Relaxed structures: Im-3m Na(110) on Pnma GdGaO3(100)

6 cells of Na(110) on 2 of GdGaO3(100), with [1-1-1] along [010]; the film is strained by +4.6% and +3.2% in the plane and −2.8% along its normal. The learned potential PET-MAD placed the film on the substrate, for up to three pairs of terminations. DFT then relaxed up to 6 Å on each side of the interface, with the rest of the substrate held and the rest of the film rigid, and the same atoms of each slab alone.

The interface (Ga28Gd28Na24O84), relaxed in r2SCAN+rVV10:
164
Lattice="0 7.5784 0 -10.5705 0 0 0 0 43.2" pbc="T T F"
O -7.02 0.148 7.185
O -1.735 0.148 7.185
O -7.021 3.644 7.183
O -1.736 3.644 7.183
O -10.012 1.896 7.796
O -4.726 1.896 7.796
Gd -7.769 5.686 7.814
Gd -2.484 5.686 7.814
Ga -5.403 3.662 8.148
Ga -0.117 3.662 8.148
O -5.602 5.684 8.146
O -0.316 5.684 8.146
Ga -5.401 0.13 8.15
Ga -0.116 0.13 8.15
Gd -7.876 1.897 8.273
Gd -2.591 1.897 8.273
O -9.004 4.185 9.115
O -3.719 4.185 9.115
O -9.005 7.183 9.115
O -3.719 7.183 9.115
O -6.291 0.395 9.818
O -1.006 0.395 9.818
O -6.295 3.39 9.815
O -1.009 3.39 9.815
Gd -10.424 5.684 10.431
Gd -5.139 5.684 10.431
O -8.491 1.895 10.586
O -3.206 1.895 10.586
Ga -7.94 0.022 10.784
Ga -2.655 0.022 10.784
Ga -7.94 3.769 10.785
Ga -2.655 3.769 10.785
O -7.388 5.684 10.913
O -2.103 5.684 10.913
Gd -5.368 1.895 11.197
Gd -0.083 1.895 11.197
O -9.503 4.203 11.919
O -4.218 4.203 11.919
O -9.502 7.164 11.92
O -4.216 7.164 11.92
O -6.88 0.392 12.457
O -1.595 0.392 12.457
O -6.88 3.397 12.457
O -1.595 3.397 12.457
Gd -8.016 5.684 13.214
Gd -2.731 5.684 13.214
O -10.043 1.895 13.396
O -4.758 1.895 13.396
Ga -5.285 0 13.562
Ga 0 0 13.562
Ga -5.285 3.789 13.562
Ga 0 3.789 13.562
O -5.813 5.684 13.728
O -0.527 5.684 13.728
Gd -7.84 1.895 13.91
Gd -2.554 1.895 13.91
O -8.975 4.181 14.667
O -3.69 4.181 14.667
O -8.975 7.186 14.667
O -3.69 7.186 14.667
O -6.333 0.392 15.221
O -1.048 0.392 15.221
O -6.333 3.397 15.221
O -1.048 3.397 15.221
Gd -10.482 5.684 15.978
Gd -5.197 5.684 15.978
O -8.455 1.895 16.16
O -3.17 1.895 16.16
Ga -7.928 0 16.326
Ga -2.643 0 16.326
Ga -7.928 3.789 16.326
Ga -2.643 3.789 16.326
O -7.4 5.684 16.492
O -2.115 5.684 16.492
Gd -5.374 1.895 16.674
Gd -0.088 1.895 16.674
O -9.523 4.181 17.431
O -4.238 4.181 17.431
O -9.523 7.186 17.431
O -4.238 7.186 17.431
O -6.88 0.392 17.985
O -1.595 0.392 17.985
O -6.88 3.397 17.985
O -1.595 3.397 17.985
Gd -8.016 5.684 18.742
Gd -2.731 5.684 18.742
O -10.043 1.895 18.924
O -4.758 1.895 18.924
Ga -5.285 0 19.09
Ga 0 0 19.09
Ga -5.285 3.789 19.09
Ga 0 3.789 19.09
O -5.813 5.684 19.256
O -0.527 5.684 19.256
Gd -7.84 1.895 19.438
Gd -2.554 1.895 19.438
O -8.975 4.181 20.195
O -3.69 4.181 20.195
O -8.975 7.186 20.195
O -3.69 7.186 20.195
O -6.341 0.364 20.734
O -1.081 0.414 20.74
O -1.06 3.384 20.739
O -6.318 3.341 20.755
Gd -10.474 5.658 21.468
Gd -5.172 5.729 21.511
O -8.465 1.905 21.712
Ga -7.879 3.789 21.847
Ga -2.631 7.542 21.844
Ga -7.949 7.552 21.834
O -3.139 1.927 21.899
Ga -2.627 3.832 21.855
O -7.374 5.666 22.022
O -2.084 5.674 22.053
Gd -0.099 1.891 22.231
Gd -5.454 1.758 22.316
O -9.495 4.196 22.909
O -9.582 7.193 22.857
O -4.17 7.246 22.926
O -4.219 4.222 22.973
O -6.98 0.337 23.449
O -6.873 3.416 23.532
O -1.476 3.424 23.521
O -1.513 0.342 23.552
Gd -7.849 5.689 24.306
Gd -2.803 5.798 24.347
Ga -10.45 3.932 24.523
Ga -10.456 7.451 24.522
O -10.159 1.885 24.602
Gd -2.837 1.893 24.558
Ga -5.144 3.876 24.62
O -5.084 1.96 24.651
Gd -7.883 1.786 24.831
O -0.603 5.697 24.986
O -5.849 5.467 25.242
O -3.449 3.945 25.577
O -8.887 7.323 25.58
O -8.934 4.018 25.669
Ga -5.272 0.186 25.799
O -3.392 7.539 25.752
Na -9.801 5.785 27.01
Na -9.947 2.383 27.199
Na -6.1 5.231 27.491
Na -2.854 3.88 27.705
Na -2.66 0.003 27.86
Na -6.278 1.335 28.36
Na -7.976 3.793 30.439
Na -0.911 1.588 30.461
Na -0.929 5.305 30.489
Na -8.249 7.489 30.601
Na -4.368 2.774 30.725
Na -4.569 6.463 30.656
Na -2.712 0.125 33.484
Na -6.236 1.388 33.484
Na -9.759 2.651 33.484
Na -2.712 3.915 33.484
Na -6.236 5.178 33.484
Na -9.759 6.441 33.484
Na -7.997 0.129 36.357
Na -0.95 1.392 36.357
Na -4.473 2.655 36.357
Na -7.997 3.919 36.357
Na -0.95 5.182 36.357
Na -4.473 6.445 36.357

The strained slab of Im-3m Na(110) alone (Na24), relaxed in r2SCAN+rVV10:
24
Lattice="0 7.5784 0 -10.5705 0 0 0 0 21.6" pbc="T T F"
Na -2.381 0.258 6.572
Na -5.909 1.506 6.565
Na -9.428 2.781 6.568
Na -2.383 4.046 6.572
Na -5.911 5.292 6.569
Na -9.428 6.57 6.563
Na -7.67 0.247 9.295
Na -0.624 1.522 9.297
Na -4.149 2.769 9.295
Na -7.671 4.036 9.3
Na -0.62 5.311 9.295
Na -4.145 6.557 9.295
Na -2.381 0.24 12.219
Na -5.905 1.503 12.219
Na -9.428 2.766 12.219
Na -2.381 4.029 12.219
Na -5.905 5.292 12.219
Na -9.428 6.556 12.219
Na -7.666 0.244 15.092
Na -0.619 1.507 15.092
Na -4.143 2.77 15.092
Na -7.666 4.033 15.092
Na -0.619 5.296 15.092
Na -4.143 6.559 15.092
